Relaxed surfaces of Na2O (Fm-3m)

Miller indices refer to the conventional cell with roughly a = 5.5 Å. A slab's termination, or an adsorbate's site, needn't be the most stable one. Unless it was free, the lattice is the bulk crystal's, which may come from another functional.

A (111) slab (10 Na and 5 O atoms), relaxed in r2SCAN:
15
Lattice="3.8874 0 0 -1.9437 3.3666 0 0 0 29.1034" pbc="T T F"
Na 1.944 1.122 7.396
O 0 0 8.201
Na 0 2.244 8.99
Na 0 0 10.581
O 0 2.244 11.375
Na 1.944 1.122 12.169
Na 0 2.244 13.757
O 1.944 1.122 14.552
Na 0 0 15.346
Na 1.944 1.122 16.934
O 0 0 17.728
Na 0 2.244 18.522
Na 0 0 20.113
O 0 2.244 20.903
Na 1.944 1.122 21.708

A (110) slab (32 Na and 16 O atoms), relaxed in r2SCAN:
48
Lattice="3.8874 0 0 0 10.9953 0 0 0 30.3698" pbc="T T F"
Na 1.944 1.333 7.436
Na 1.944 9.662 7.436
O 0 0 7.597
Na 0 3.95 9.296
Na 0 7.045 9.296
Na 0 1.327 9.427
O 1.944 2.709 9.395
O 1.944 8.287 9.395
Na 0 9.669 9.427
Na 1.944 4.129 11.239
O 0 5.498 11.152
Na 1.944 6.866 11.239
Na 1.944 1.366 11.345
Na 1.944 9.629 11.345
O 0 0 11.39
O 1.944 2.77 13.241
Na 0 4.125 13.192
Na 0 6.871 13.192
O 1.944 8.225 13.241
Na 0 1.382 13.282
Na 0 9.614 13.282
O 0 5.498 15.138
O 0 0 15.232
Na 1.944 1.374 15.211
Na 1.944 4.124 15.159
Na 1.944 6.871 15.159
Na 1.944 9.622 15.211
O 1.944 2.727 17.128
Na 0 4.116 17.088
Na 0 6.879 17.088
O 1.944 8.268 17.128
Na 0 1.373 17.178
Na 0 9.622 17.178
Na 1.944 4.131 19.024
O 0 5.498 18.98
Na 1.944 6.864 19.024
Na 1.944 1.368 19.131
Na 1.944 9.627 19.131
O 0 0 19.218
Na 0 4.171 20.943
Na 0 6.824 20.943
O 1.944 2.789 20.975
O 1.944 8.207 20.975
Na 0 1.548 21.074
Na 0 9.448 21.074
O 0 5.498 22.773
Na 1.944 4.164 22.934
Na 1.944 6.831 22.934

A (331) slab (20 Na and 10 O atoms), relaxed in r2SCAN:
30
Lattice="3.8874 0 0 1.9437 8.4725 0 0 0 26.8019" pbc="T T F"
Na 1.944 1.487 7.411
O 3.887 0.153 7.843
Na 3.887 7.399 7.939
Na 3.887 4.348 8.694
O 1.944 3.141 9.053
Na 3.887 1.785 9.387
Na 1.944 7.577 9.897
O 3.887 6.233 10.145
Na 1.944 4.927 10.542
Na 1.944 2.234 11.236
O 3.887 0.882 11.546
Na 3.887 8.019 11.796
Na 3.887 5.349 12.439
O 1.944 4.037 12.781
Na 3.887 2.685 13.1
Na 1.944 8.463 13.701
O 3.887 7.111 14.021
Na 1.944 5.799 14.363
Na 1.944 3.129 15.006
O 3.887 1.794 15.256
Na 1.944 0.442 15.566
Na 3.887 6.221 16.26
O 1.944 4.915 16.657
Na 3.887 3.571 16.905
Na 3.887 0.89 17.415
O 3.887 8.007 17.749
Na 1.944 6.8 18.108
Na 1.944 3.749 18.863
O 3.887 2.522 18.959
Na 1.944 1.189 19.391
